Relaxed structures from a DFT study of O at the coincidence interface of Cu(111) with Ti-terminated TiN(111)

They can include metastable forms and reference structures, such as a clean host or a free molecule. Learned potentials proposed many of the starting structures, and made any amorphous part.

A periodic cell (Cu84N27OTi36), relaxed in r2SCAN with the first 30 atoms held:
148
Lattice="7.5849 4.3791 0 -7.5849 4.3791 0 0 0 24.2582" pbc="T T T"
N 0.834 1.48 19.421
N -1.695 2.94 19.379
N 3.362 2.94 19.379
N -4.223 4.399 19.422
N 0.834 4.399 19.422
N 5.89 4.399 19.422
N -1.695 5.859 19.421
N 3.362 5.859 19.421
N 0.834 7.319 19.379
Ti -2.522 1.507 20.564
Ti 2.535 1.507 20.564
Ti -0.041 2.94 20.564
Ti 5.016 2.94 20.564
Ti -2.522 4.372 20.564
Ti 2.535 4.372 20.564
Ti 0.006 5.886 20.564
Ti 2.488 7.319 20.564
Ti 0.006 8.751 20.564
Cu -0.501 0.865 22.843
Cu -4.088 2.943 22.843
Cu -1.695 2.94 22.771
Cu 0.969 2.943 22.843
Cu 3.362 2.94 22.771
Cu -5.552 5.01 22.843
Cu -0.495 5.01 22.843
Cu 4.561 5.01 22.843
Cu -3.029 5.244 22.843
Cu 2.027 5.244 22.843
Cu -1.56 7.322 22.843
Cu 0.834 7.319 22.771
Cu -2.936 2.186 0.647
Cu -0.421 2.239 0.647
Cu 2.12 2.185 0.645
Cu -6.782 4.389 0.647
Cu -1.725 4.39 0.645
Cu 0.834 4.399 0.649
Cu 3.332 4.391 0.647
Cu 5.89 4.399 0.648
Cu -2.951 6.619 0.647
Cu -0.409 6.565 0.646
Cu 2.107 6.618 0.645
Cu -4.223 4.398 0.652
Cu -1.688 1.477 2.704
Cu 0.835 1.475 2.699
Cu -5.49 3.671 2.705
Cu -2.963 3.663 2.706
Cu -0.434 3.672 2.701
Cu 2.093 3.662 2.702
Cu 4.624 3.674 2.705
Cu -4.219 5.857 2.705
Cu -1.697 5.855 2.699
Cu 0.839 5.857 2.701
Cu 3.363 5.858 2.698
Cu -0.437 8.041 2.705
Cu -0.427 0.744 4.761
Cu -4.222 2.939 4.763
Cu -1.692 2.938 4.756
Cu 0.832 2.936 4.754
Cu 3.361 2.94 4.755
Cu -5.484 5.125 4.761
Cu -2.961 5.126 4.762
Cu -0.43 5.128 4.752
Cu 2.1 5.127 4.753
Cu 4.629 5.131 4.76
Cu -1.699 7.315 4.761
Cu 0.832 7.315 4.755
Cu -2.951 2.221 6.815
Cu -0.429 2.202 6.811
Cu 2.096 2.211 6.808
Cu -6.74 4.386 6.814
Cu -4.22 4.397 6.839
Cu -1.687 4.399 6.807
Cu 0.836 4.397 6.809
Cu 3.369 4.4 6.81
Cu 5.893 4.397 6.823
Cu -2.971 6.586 6.815
Cu -0.433 6.59 6.811
Cu 2.098 6.582 6.808
Cu 0.835 1.44 8.842
Cu -1.723 5.876 8.842
Cu 3.398 5.873 8.843
Cu -1.711 1.486 8.879
Cu -5.473 3.624 8.892
Cu -0.419 3.637 8.867
Cu 4.631 3.645 8.88
Cu -2.925 3.697 8.892
Cu 2.122 3.69 8.867
Cu -4.263 5.869 8.892
Cu 0.807 5.864 8.867
Cu -0.411 8.057 8.88
Cu 0.95 2.787 10.837
Cu -0.612 5.105 10.835
Cu 2.178 5.298 10.838
Cu -0.497 0.835 10.959
Cu -1.706 2.925 11.04
Cu 3.385 2.931 11.04
Cu -4.094 2.955 10.974
Cu -5.528 5.01 10.972
Cu 4.594 5.02 10.957
Cu -3.032 5.226 10.972
Cu -1.578 7.336 10.96
Cu 0.836 7.336 11.041
O 0.835 4.398 12.157
Ti -2.516 1.506 13.263
Ti 2.549 1.479 13.279
Ti -0.028 2.946 13.264
Ti 5.015 2.938 13.263
Ti -5.079 2.959 13.28
Ti -2.547 4.369 13.279
Ti 2.522 4.371 13.265
Ti 0.014 5.869 13.264
Ti 0.009 8.742 13.262
N -0.85 1.459 14.423
N -3.384 2.929 14.433
N 1.673 2.933 14.43
N -5.911 4.405 14.433
N -0.852 4.403 14.43
N 4.222 4.405 14.422
N -3.37 5.855 14.433
N 1.684 5.854 14.431
N -0.867 7.325 14.423
Ti 0.833 1.475 15.647
Ti -4.221 4.397 15.649
Ti 5.892 4.397 15.638
Ti -1.695 5.86 15.648
Ti 3.368 5.857 15.648
Ti -1.695 2.933 15.656
Ti 3.369 2.939 15.656
Ti 0.835 4.397 15.653
Ti 0.831 7.321 15.655
N -0.009 0.019 16.918
N -2.537 1.478 16.918
N 2.519 1.48 16.918
N -5.066 2.937 16.918
N -0.009 2.937 16.919
N 5.049 2.938 16.918
N -2.535 4.398 16.918
N 2.521 4.398 16.919
N -0.009 5.859 16.919
Ti -0.85 1.474 18.187
Ti -3.385 2.939 18.186
Ti 1.671 2.939 18.187
Ti -5.906 4.403 18.186
Ti -0.849 4.403 18.187
Ti 4.207 4.403 18.186
Ti -3.379 5.853 18.186
Ti 1.678 5.853 18.187
Ti -0.857 7.319 18.187

A periodic cell (Cu84N27OTi36), relaxed in r2SCAN with the first 30 atoms held:
148
Lattice="7.5849 4.3791 0 -7.5849 4.3791 0 0 0 24.2582" pbc="T T T"
N 0.834 1.48 19.421
N -1.695 2.94 19.379
N 3.362 2.94 19.379
N -4.223 4.399 19.422
N 0.834 4.399 19.422
N 5.89 4.399 19.422
N -1.695 5.859 19.421
N 3.362 5.859 19.421
N 0.834 7.319 19.379
Ti -2.522 1.507 20.564
Ti 2.535 1.507 20.564
Ti -0.041 2.94 20.564
Ti 5.016 2.94 20.564
Ti -2.522 4.372 20.564
Ti 2.535 4.372 20.564
Ti 0.006 5.886 20.564
Ti 2.488 7.319 20.564
Ti 0.006 8.751 20.564
Cu -0.501 0.865 22.843
Cu -4.088 2.943 22.843
Cu -1.695 2.94 22.771
Cu 0.969 2.943 22.843
Cu 3.362 2.94 22.771
Cu -5.552 5.01 22.843
Cu -0.495 5.01 22.843
Cu 4.561 5.01 22.843
Cu -3.029 5.244 22.843
Cu 2.027 5.244 22.843
Cu -1.56 7.322 22.843
Cu 0.834 7.319 22.771
Cu -2.938 2.187 0.644
Cu -0.423 2.241 0.644
Cu 2.12 2.187 0.644
Cu -6.783 4.39 0.645
Cu -4.224 4.399 0.649
Cu -1.727 4.391 0.646
Cu 0.833 4.399 0.649
Cu 3.331 4.391 0.645
Cu 5.889 4.399 0.649
Cu -2.951 6.619 0.646
Cu -0.409 6.565 0.646
Cu 2.105 6.618 0.645
Cu -1.693 1.48 2.702
Cu 0.831 1.478 2.692
Cu -5.492 3.672 2.703
Cu -2.967 3.664 2.704
Cu -0.436 3.674 2.702
Cu 2.093 3.664 2.703
Cu 4.622 3.675 2.703
Cu -4.219 5.859 2.701
Cu -1.697 5.857 2.699
Cu 0.838 5.857 2.703
Cu 3.36 5.857 2.695
Cu -0.438 8.042 2.702
Cu -0.432 0.749 4.75
Cu -5.489 5.13 4.75
Cu -4.229 2.937 4.759
Cu -1.699 2.943 4.754
Cu 0.83 2.938 4.75
Cu 3.363 2.941 4.754
Cu -2.962 5.128 4.758
Cu -0.431 5.129 4.758
Cu 2.098 5.127 4.759
Cu 4.624 5.133 4.758
Cu -1.698 7.319 4.759
Cu 0.829 7.316 4.754
Cu -2.967 2.222 6.815
Cu -0.435 2.206 6.8
Cu 2.095 2.215 6.8
Cu -6.748 4.398 6.799
Cu -4.229 4.401 6.816
Cu -1.695 4.401 6.812
Cu 0.833 4.394 6.816
Cu 3.375 4.4 6.814
Cu 5.893 4.402 6.816
Cu -2.96 6.588 6.813
Cu -0.433 6.589 6.813
Cu 2.089 6.577 6.815
Cu -1.74 1.505 8.855
Cu 0.832 1.48 8.854
Cu -5.488 3.619 8.855
Cu -0.447 3.643 8.856
Cu 4.651 3.648 8.885
Cu -2.955 3.704 8.884
Cu 2.14 3.696 8.855
Cu 0.801 5.847 8.885
Cu -4.239 5.886 8.857
Cu -1.696 5.859 8.872
Cu 3.36 5.86 8.872
Cu -0.402 8.049 8.857
Cu -0.598 0.769 10.831
Cu 0.933 3.076 10.831
Cu -5.421 4.976 10.829
Cu -4.106 2.921 10.97
Cu -1.716 2.941 11.034
Cu 3.374 2.958 11.034
Cu -0.516 5.032 10.96
Cu 4.55 5.038 10.968
Cu 2.058 5.242 10.971
Cu -3 5.251 10.962
Cu -1.569 7.295 10.96
Cu 0.842 7.299 11.034
O 0.837 1.48 12.178
Ti -2.549 1.503 13.28
Ti 2.523 1.5 13.268
Ti -0.03 2.926 13.266
Ti 5.014 2.931 13.262
Ti -7.572 4.383 13.267
Ti -2.514 4.368 13.262
Ti 2.55 4.394 13.281
Ti 0.007 5.889 13.262
Ti 2.505 7.291 13.28
N -0.853 1.472 14.432
N -3.385 2.945 14.433
N 1.674 2.942 14.433
N -5.901 4.398 14.432
N -0.851 4.416 14.424
N 4.216 4.397 14.433
N -3.363 5.847 14.425
N 1.674 5.848 14.433
N -0.867 7.307 14.424
Ti -4.217 4.397 15.648
Ti 0.833 4.402 15.648
Ti 5.889 4.394 15.647
Ti -1.693 5.858 15.638
Ti 0.835 1.478 15.655
Ti -1.695 2.944 15.657
Ti 3.37 2.937 15.657
Ti 3.364 5.857 15.65
Ti 0.832 7.313 15.657
N -0.01 0.018 16.92
N -2.534 1.479 16.918
N 2.522 1.479 16.919
N -5.066 2.94 16.918
N -0.009 2.94 16.919
N 5.049 2.939 16.919
N -2.537 4.398 16.919
N 2.519 4.396 16.918
N -0.008 5.857 16.919
Ti -0.849 1.475 18.188
Ti -3.386 2.938 18.186
Ti 1.671 2.938 18.187
Ti -5.906 4.403 18.188
Ti -0.85 4.404 18.187
Ti 4.207 4.403 18.187
Ti -3.378 5.854 18.187
Ti 1.679 5.854 18.186
Ti -0.857 7.317 18.187

A periodic cell (Cu83N27OTi36), relaxed in r2SCAN with the first 30 atoms held:
147
Lattice="7.5849 4.3791 0 -7.5849 4.3791 0 0 0 24.2582" pbc="T T T"
N 0.834 1.48 19.421
N -1.695 2.94 19.379
N 3.362 2.94 19.379
N -4.223 4.399 19.422
N 0.834 4.399 19.422
N 5.89 4.399 19.422
N -1.695 5.859 19.421
N 3.362 5.859 19.421
N 0.834 7.319 19.379
Ti -2.522 1.507 20.564
Ti 2.535 1.507 20.564
Ti -0.041 2.94 20.564
Ti 5.016 2.94 20.564
Ti -2.522 4.372 20.564
Ti 2.535 4.372 20.564
Ti 0.006 5.886 20.564
Ti 2.488 7.319 20.564
Ti 0.006 8.751 20.564
Cu -0.501 0.865 22.843
Cu -4.088 2.943 22.843
Cu -1.695 2.94 22.771
Cu 0.969 2.943 22.843
Cu 3.362 2.94 22.771
Cu -5.552 5.01 22.843
Cu -0.495 5.01 22.843
Cu 4.561 5.01 22.843
Cu -3.029 5.244 22.843
Cu 2.027 5.244 22.843
Cu -1.56 7.322 22.843
Cu 0.834 7.319 22.771
Cu -2.963 2.212 0.658
Cu 2.092 2.212 0.658
Cu -0.449 2.264 0.655
Cu -6.807 4.418 0.653
Cu -4.248 4.424 0.659
Cu -1.749 4.417 0.652
Cu 0.808 4.424 0.659
Cu 3.306 4.418 0.654
Cu 5.864 4.424 0.656
Cu -2.979 6.644 0.652
Cu -0.436 6.592 0.657
Cu 2.079 6.645 0.651
Cu -1.739 1.525 2.722
Cu 0.784 1.526 2.719
Cu -5.54 3.723 2.718
Cu -3.01 3.711 2.718
Cu -0.483 3.72 2.721
Cu 2.043 3.712 2.723
Cu 4.572 3.721 2.717
Cu -4.269 5.907 2.721
Cu -1.745 5.904 2.711
Cu 0.789 5.907 2.719
Cu 3.31 5.906 2.711
Cu -0.486 8.093 2.719
Cu -0.503 0.819 4.788
Cu -4.296 3.011 4.775
Cu -1.766 3.007 4.782
Cu 0.759 3.009 4.789
Cu 3.286 3.01 4.783
Cu -5.557 5.201 4.787
Cu -3.031 5.197 4.775
Cu -0.5 5.201 4.778
Cu 2.023 5.2 4.782
Cu 4.551 5.2 4.777
Cu -1.772 7.387 4.775
Cu 0.758 7.393 4.774
Cu -3.055 2.306 6.84
Cu -6.837 4.497 6.845
Cu -1.781 4.494 6.827
Cu 3.264 4.491 6.841
Cu 5.787 4.488 6.843
Cu -3.063 6.673 6.837
Cu -0.527 6.691 6.836
Cu 1.997 6.687 6.832
Cu -0.526 2.297 6.855
Cu 1.998 2.306 6.857
Cu -4.312 4.49 6.854
Cu 0.739 4.491 6.856
Cu -1.829 1.59 8.911
Cu 0.707 1.612 8.934
Cu -0.544 3.75 8.914
Cu 4.5 3.749 8.899
Cu -5.6 3.768 8.911
Cu -3.038 3.805 8.9
Cu 1.981 3.782 8.94
Cu -4.378 5.97 8.924
Cu -1.83 5.981 8.876
Cu 0.687 5.973 8.9
Cu 3.252 5.978 8.874
Cu -0.518 8.194 8.897
Cu -4.267 3.111 10.947
Cu -0.736 5.194 10.897
Cu 2.024 5.403 10.889
Cu -1.684 7.473 10.94
Cu -0.616 0.986 11.008
Cu -1.881 3.024 11.039
Cu 3.227 3.018 11.039
Cu 4.428 5.135 10.965
Cu -5.735 5.231 10.989
Cu -3.17 5.329 11.023
Cu 0.733 7.458 11.051
O 0.818 4.377 12.114
Ti 0.019 2.926 13.15
Ti -2.486 1.496 13.258
Ti -5.067 2.943 13.287
Ti 5.018 2.922 13.255
Ti -7.569 4.374 13.262
Ti -2.525 4.368 13.284
Ti 2.522 4.372 13.256
Ti -5.006 5.838 13.292
Ti 0.043 5.861 13.253
N -0.832 1.465 14.415
N -3.367 2.919 14.424
N 1.685 2.922 14.409
N -5.899 4.393 14.432
N -0.829 4.382 14.407
N 4.229 4.398 14.41
N -3.352 5.845 14.444
N 1.695 5.845 14.431
N -0.858 7.315 14.412
Ti 0.841 1.47 15.635
Ti -1.68 2.924 15.643
Ti 0.84 4.383 15.635
Ti 5.899 4.385 15.631
Ti 3.377 5.849 15.643
Ti -1.684 5.858 15.645
Ti 3.38 2.935 15.651
Ti -4.209 4.387 15.652
Ti 0.839 7.312 15.653
N -0.003 0.016 16.913
N -2.529 1.475 16.913
N 2.525 1.477 16.914
N -5.061 2.931 16.916
N -0.002 2.932 16.912
N 5.055 2.933 16.914
N -2.525 4.391 16.914
N 2.525 4.393 16.913
N -0.001 5.851 16.913
Ti -0.847 1.473 18.182
Ti -3.382 2.937 18.185
Ti 1.673 2.937 18.184
Ti -5.904 4.401 18.185
Ti -0.845 4.4 18.183
Ti 4.211 4.401 18.184
Ti -3.375 5.852 18.184
Ti 1.681 5.851 18.184
Ti -0.855 7.317 18.185

A periodic cell (Cu84N27OTi36), relaxed in r2SCAN with the first 30 atoms held:
148
Lattice="7.5849 4.3791 0 -7.5849 4.3791 0 0 0 24.2582" pbc="T T T"
N 0.834 1.48 19.421
N -1.695 2.94 19.379
N 3.362 2.94 19.379
N -4.223 4.399 19.422
N 0.834 4.399 19.422
N 5.89 4.399 19.422
N -1.695 5.859 19.421
N 3.362 5.859 19.421
N 0.834 7.319 19.379
Ti -2.522 1.507 20.564
Ti 2.535 1.507 20.564
Ti -0.041 2.94 20.564
Ti 5.016 2.94 20.564
Ti -2.522 4.372 20.564
Ti 2.535 4.372 20.564
Ti 0.006 5.886 20.564
Ti 2.488 7.319 20.564
Ti 0.006 8.751 20.564
Cu -0.501 0.865 22.843
Cu -4.088 2.943 22.843
Cu -1.695 2.94 22.771
Cu 0.969 2.943 22.843
Cu 3.362 2.94 22.771
Cu -5.552 5.01 22.843
Cu -0.495 5.01 22.843
Cu 4.561 5.01 22.843
Cu -3.029 5.244 22.843
Cu 2.027 5.244 22.843
Cu -1.56 7.322 22.843
Cu 0.834 7.319 22.771
Cu -2.9 2.206 0.639
Cu 2.155 2.205 0.64
Cu -0.388 2.257 0.641
Cu -6.749 4.41 0.644
Cu -4.189 4.419 0.646
Cu -1.691 4.411 0.642
Cu 0.868 4.418 0.643
Cu 3.365 4.411 0.646
Cu 5.923 4.417 0.647
Cu -2.917 6.638 0.639
Cu -0.373 6.585 0.638
Cu 2.142 6.639 0.64
Cu -1.626 1.512 2.699
Cu 0.897 1.511 2.691
Cu -5.425 3.712 2.697
Cu -2.897 3.7 2.693
Cu -0.369 3.708 2.69
Cu 2.157 3.699 2.696
Cu 4.686 3.709 2.699
Cu -4.155 5.896 2.698
Cu -1.632 5.894 2.686
Cu 0.905 5.895 2.689
Cu 3.429 5.895 2.688
Cu -0.371 8.076 2.697
Cu -4.121 2.996 4.742
Cu -1.599 2.99 4.739
Cu 0.925 2.986 4.739
Cu -2.866 5.182 4.743
Cu -0.336 5.182 4.734
Cu 2.197 5.182 4.738
Cu -1.605 7.369 4.748
Cu 0.931 7.37 4.741
Cu -0.337 0.791 4.751
Cu 3.45 2.995 4.752
Cu -5.394 5.183 4.757
Cu 4.72 5.179 4.756
Cu -2.824 2.285 6.798
Cu -0.306 2.261 6.783
Cu 2.211 2.289 6.809
Cu -6.623 4.457 6.813
Cu -4.095 4.473 6.811
Cu -1.569 4.468 6.783
Cu 0.962 4.465 6.777
Cu 3.485 4.473 6.819
Cu 6.013 4.455 6.821
Cu -2.849 6.658 6.796
Cu -0.308 6.661 6.784
Cu 2.245 6.664 6.774
Cu -1.549 1.546 8.846
Cu -0.27 3.702 8.8
Cu -1.568 5.959 8.82
Cu 1.033 5.979 8.769
Cu 0.983 1.553 8.857
Cu -5.32 3.724 8.868
Cu 4.767 3.72 8.876
Cu -2.795 3.785 8.867
Cu 2.25 3.788 8.889
Cu -4.121 5.965 8.859
Cu 3.545 5.962 8.86
Cu -0.265 8.129 8.89
Cu -0.134 5.245 10.625
Cu -1.549 2.947 10.888
Cu -5.371 5.08 10.916
Cu 4.797 5.137 10.916
Cu -2.904 5.379 10.904
Cu -0.264 0.937 10.958
Cu 1.172 2.974 10.951
Cu -3.941 3.057 10.996
Cu 2.307 5.346 10.953
Cu -1.439 7.43 10.984
Cu 3.536 3.079 11.063
Cu 0.987 7.401 11.056
O -0.89 4.377 12.169
Ti 2.523 1.512 13.248
Ti -0.041 5.833 13.237
Ti -2.543 1.498 13.279
Ti 5.02 2.931 13.282
Ti -0.052 2.954 13.281
Ti -2.521 4.368 13.286
Ti 2.516 4.369 13.274
Ti 2.492 7.297 13.269
Ti -0.02 8.735 13.262
N -0.861 1.464 14.426
N -3.399 2.929 14.442
N 1.658 2.933 14.435
N -5.915 4.399 14.401
N 4.198 4.401 14.414
N -3.388 5.846 14.429
N 1.66 5.84 14.42
N -0.869 7.302 14.431
N -0.862 4.394 14.563
Ti 0.824 1.47 15.636
Ti 3.355 2.934 15.649
Ti -4.235 4.394 15.638
Ti 5.881 4.395 15.646
Ti 3.352 5.85 15.647
Ti 0.824 7.309 15.636
Ti -1.715 2.91 15.681
Ti 0.845 4.395 15.668
Ti -1.712 5.87 15.671
N -0.013 0.014 16.913
N -2.545 1.472 16.925
N 2.512 1.475 16.913
N -5.074 2.936 16.915
N -0.012 2.93 16.924
N 5.04 2.937 16.924
N -2.549 4.394 16.924
N 2.514 4.394 16.924
N -0.012 5.859 16.923
Ti -0.851 1.471 18.193
Ti -3.39 2.937 18.192
Ti 1.67 2.935 18.19
Ti -5.91 4.401 18.187
Ti -0.852 4.401 18.19
Ti 4.205 4.402 18.184
Ti -3.383 5.852 18.192
Ti 1.675 5.855 18.192
Ti -0.857 7.318 18.19

A periodic cell (Cu83N27OTi36), relaxed in r2SCAN with the first 30 atoms held:
147
Lattice="7.5849 4.3791 0 -7.5849 4.3791 0 0 0 24.2582" pbc="T T T"
N 0.834 1.48 19.421
N -1.695 2.94 19.379
N 3.362 2.94 19.379
N -4.223 4.399 19.422
N 0.834 4.399 19.422
N 5.89 4.399 19.422
N -1.695 5.859 19.421
N 3.362 5.859 19.421
N 0.834 7.319 19.379
Ti -2.522 1.507 20.564
Ti 2.535 1.507 20.564
Ti -0.041 2.94 20.564
Ti 5.016 2.94 20.564
Ti -2.522 4.372 20.564
Ti 2.535 4.372 20.564
Ti 0.006 5.886 20.564
Ti 2.488 7.319 20.564
Ti 0.006 8.751 20.564
Cu -0.501 0.865 22.843
Cu -4.088 2.943 22.843
Cu -1.695 2.94 22.771
Cu 0.969 2.943 22.843
Cu 3.362 2.94 22.771
Cu -5.552 5.01 22.843
Cu -0.495 5.01 22.843
Cu 4.561 5.01 22.843
Cu -3.029 5.244 22.843
Cu 2.027 5.244 22.843
Cu -1.56 7.322 22.843
Cu 0.834 7.319 22.771
Cu -2.936 2.186 0.652
Cu -0.421 2.238 0.652
Cu 2.12 2.186 0.651
Cu -6.78 4.39 0.653
Cu -4.221 4.398 0.656
Cu -1.724 4.39 0.652
Cu 0.834 4.398 0.657
Cu 3.333 4.391 0.652
Cu 5.891 4.399 0.656
Cu -2.949 6.617 0.651
Cu -0.408 6.566 0.652
Cu 2.107 6.617 0.653
Cu -1.688 1.478 2.717
Cu 0.835 1.477 2.71
Cu -5.487 3.672 2.716
Cu -2.961 3.662 2.718
Cu -0.432 3.672 2.717
Cu 2.095 3.661 2.715
Cu 4.625 3.672 2.714
Cu -4.215 5.857 2.714
Cu -1.693 5.855 2.709
Cu 0.84 5.856 2.716
Cu 3.364 5.856 2.709
Cu -0.433 8.042 2.717
Cu -0.425 0.746 4.779
Cu -4.222 2.935 4.779
Cu -1.692 2.937 4.779
Cu 0.835 2.937 4.775
Cu 3.365 2.937 4.773
Cu -5.483 5.128 4.772
Cu -2.955 5.124 4.774
Cu -0.428 5.128 4.777
Cu 2.102 5.124 4.773
Cu 4.631 5.128 4.774
Cu -1.694 7.315 4.773
Cu 0.837 7.316 4.776
Cu -2.954 2.212 6.838
Cu -0.428 2.203 6.838
Cu 2.1 2.214 6.833
Cu -6.734 4.398 6.837
Cu -4.218 4.397 6.839
Cu -1.682 4.396 6.837
Cu 0.841 4.398 6.839
Cu 3.377 4.397 6.833
Cu 5.898 4.394 6.839
Cu -2.955 6.579 6.833
Cu -0.43 6.594 6.836
Cu 2.101 6.577 6.837
Cu -1.722 1.489 8.901
Cu 0.834 1.483 8.895
Cu -5.468 3.63 8.9
Cu -0.415 3.629 8.901
Cu 4.648 3.625 8.894
Cu -2.922 3.691 8.901
Cu 2.133 3.698 8.894
Cu -1.685 5.846 8.896
Cu -4.256 5.865 8.893
Cu 0.807 5.866 8.899
Cu 3.381 5.861 8.896
Cu -0.397 8.072 8.899
Cu -0.488 0.874 10.937
Cu -4.065 2.936 10.941
Cu 1.013 2.929 10.947
Cu -0.49 5 10.938
Cu 4.547 4.981 10.943
Cu -3.023 5.281 10.942
Cu -5.541 5.011 10.966
Cu 2.046 5.245 10.966
Cu -1.549 7.314 10.97
Cu 3.37 2.937 11.065
Cu 0.845 7.317 11.074
O -1.695 2.935 12.158
Ti -2.506 1.529 13.241
Ti -0.07 2.936 13.239
Ti -2.506 4.344 13.238
Ti 2.533 1.503 13.257
Ti 5.02 2.935 13.257
Ti 2.535 4.371 13.258
Ti 0.014 5.898 13.275
Ti 2.474 7.313 13.276
Ti 0.017 8.735 13.274
N -0.845 1.467 14.431
N -3.392 2.937 14.432
N 1.678 2.937 14.415
N -5.899 4.411 14.424
N -0.846 4.408 14.431
N 4.205 4.395 14.415
N 1.685 5.842 14.424
N -3.381 5.858 14.414
N -0.868 7.317 14.424
Ti 0.84 1.479 15.642
Ti 3.363 2.938 15.642
Ti -4.224 4.404 15.641
Ti 0.841 4.397 15.641
Ti 5.888 4.393 15.641
Ti -1.698 5.862 15.641
Ti 3.36 5.851 15.643
Ti 0.835 7.317 15.648
Ti -1.694 2.938 15.654
N -0.01 0.021 16.915
N -2.537 1.478 16.916
N 2.52 1.479 16.914
N -5.063 2.938 16.915
N -0.008 2.938 16.916
N 5.048 2.938 16.914
N -2.538 4.399 16.915
N 2.519 4.398 16.915
N -0.01 5.856 16.915
Ti -0.85 1.475 18.186
Ti -3.385 2.939 18.185
Ti 1.672 2.938 18.184
Ti -5.906 4.403 18.184
Ti -0.85 4.402 18.185
Ti 4.207 4.402 18.184
Ti -3.379 5.855 18.185
Ti 1.678 5.854 18.185
Ti -0.857 7.318 18.184

A periodic cell (Cu84N27OTi36), relaxed in r2SCAN with the first 30 atoms held:
148
Lattice="7.5849 4.3791 0 -7.5849 4.3791 0 0 0 24.2582" pbc="T T T"
N 0.834 1.48 19.421
N -1.695 2.94 19.379
N 3.362 2.94 19.379
N -4.223 4.399 19.422
N 0.834 4.399 19.422
N 5.89 4.399 19.422
N -1.695 5.859 19.421
N 3.362 5.859 19.421
N 0.834 7.319 19.379
Ti -2.522 1.507 20.564
Ti 2.535 1.507 20.564
Ti -0.041 2.94 20.564
Ti 5.016 2.94 20.564
Ti -2.522 4.372 20.564
Ti 2.535 4.372 20.564
Ti 0.006 5.886 20.564
Ti 2.488 7.319 20.564
Ti 0.006 8.751 20.564
Cu -0.501 0.865 22.843
Cu -4.088 2.943 22.843
Cu -1.695 2.94 22.771
Cu 0.969 2.943 22.843
Cu 3.362 2.94 22.771
Cu -5.552 5.01 22.843
Cu -0.495 5.01 22.843
Cu 4.561 5.01 22.843
Cu -3.029 5.244 22.843
Cu 2.027 5.244 22.843
Cu -1.56 7.322 22.843
Cu 0.834 7.319 22.771
Cu -2.932 2.185 0.636
Cu -0.417 2.238 0.637
Cu 2.126 2.183 0.637
Cu -6.779 4.389 0.633
Cu -4.216 4.398 0.642
Cu -1.72 4.389 0.638
Cu 0.837 4.394 0.642
Cu 3.334 4.388 0.638
Cu 5.893 4.399 0.642
Cu -2.945 6.619 0.638
Cu -0.403 6.563 0.632
Cu 2.112 6.618 0.633
Cu -1.685 1.479 2.691
Cu 0.842 1.471 2.677
Cu -5.48 3.671 2.678
Cu -2.95 3.662 2.69
Cu -0.426 3.666 2.691
Cu 2.101 3.655 2.691
Cu 4.628 3.673 2.691
Cu -4.205 5.857 2.69
Cu -1.683 5.855 2.678
Cu 0.847 5.853 2.678
Cu 3.367 5.855 2.678
Cu -0.428 8.04 2.679
Cu -0.425 0.744 4.725
Cu -4.208 2.939 4.725
Cu 0.843 2.918 4.739
Cu -5.467 5.125 4.724
Cu -2.931 5.13 4.738
Cu -0.414 5.119 4.726
Cu 2.107 5.117 4.725
Cu 4.627 5.134 4.738
Cu -1.686 7.319 4.726
Cu 0.846 7.314 4.711
Cu -1.683 2.935 4.753
Cu 3.374 2.935 4.75
Cu -6.731 4.396 6.746
Cu -0.416 6.584 6.747
Cu 2.115 6.578 6.747
Cu -2.955 2.222 6.805
Cu -0.422 2.183 6.806
Cu 2.117 2.189 6.797
Cu -4.176 4.408 6.768
Cu -1.654 4.396 6.805
Cu 0.85 4.359 6.77
Cu 3.368 4.399 6.798
Cu 5.881 4.41 6.771
Cu -2.93 6.591 6.797
Cu -5.403 3.678 8.739
Cu 0.839 5.79 8.742
Cu -0.453 8.087 8.744
Cu 0.856 1.45 8.856
Cu -1.728 1.492 8.87
Cu -0.398 3.603 8.872
Cu 2.135 3.644 8.853
Cu -2.894 3.7 8.873
Cu 4.624 3.656 8.853
Cu -4.192 5.876 8.851
Cu -1.65 5.862 8.855
Cu 3.365 5.867 8.855
Cu 0.866 7.311 10.526
Cu -0.467 0.868 10.919
Cu -4.063 2.93 10.931
Cu -0.468 5 10.921
Cu -5.456 5.06 10.874
Cu -2.965 5.238 10.95
Cu 2.079 5.157 10.875
Cu -1.614 7.338 10.878
Cu 0.977 2.91 10.96
Cu 4.581 5.03 10.952
Cu -1.673 2.934 11.061
Cu 3.386 2.934 11.063
O 0.83 7.317 12.367
Ti -0.007 0.011 13.281
Ti -2.522 1.503 13.265
Ti 2.539 1.517 13.278
Ti -5.075 2.937 13.279
Ti -0.037 2.939 13.265
Ti 5.005 2.935 13.279
Ti -2.525 4.368 13.264
Ti 2.543 4.358 13.278
Ti -0.007 5.862 13.282
N -0.859 1.49 14.445
N -3.369 2.937 14.446
N 1.661 2.938 14.433
N -0.86 4.386 14.445
N 4.213 4.41 14.431
N -3.374 5.843 14.43
N -5.901 4.412 14.451
N 1.684 5.843 14.451
N -0.869 7.316 14.453
Ti 3.362 2.938 15.649
Ti 0.832 1.488 15.658
Ti -1.694 2.939 15.655
Ti -4.215 4.401 15.657
Ti 0.833 4.389 15.658
Ti 5.883 4.404 15.658
Ti -1.702 5.851 15.659
Ti 3.37 5.854 15.658
Ti 0.834 7.317 15.67
N -0.011 0.021 16.924
N -2.538 1.478 16.927
N 2.519 1.478 16.921
N -5.064 2.938 16.924
N -0.008 2.938 16.927
N 5.048 2.938 16.922
N -2.539 4.4 16.927
N 2.519 4.399 16.922
N -0.011 5.856 16.924
Ti -0.85 1.476 18.191
Ti -3.385 2.939 18.189
Ti 1.673 2.939 18.189
Ti -5.907 4.402 18.19
Ti -0.85 4.402 18.19
Ti 4.206 4.401 18.189
Ti -3.379 5.856 18.19
Ti 1.678 5.855 18.191
Ti -0.856 7.318 18.19
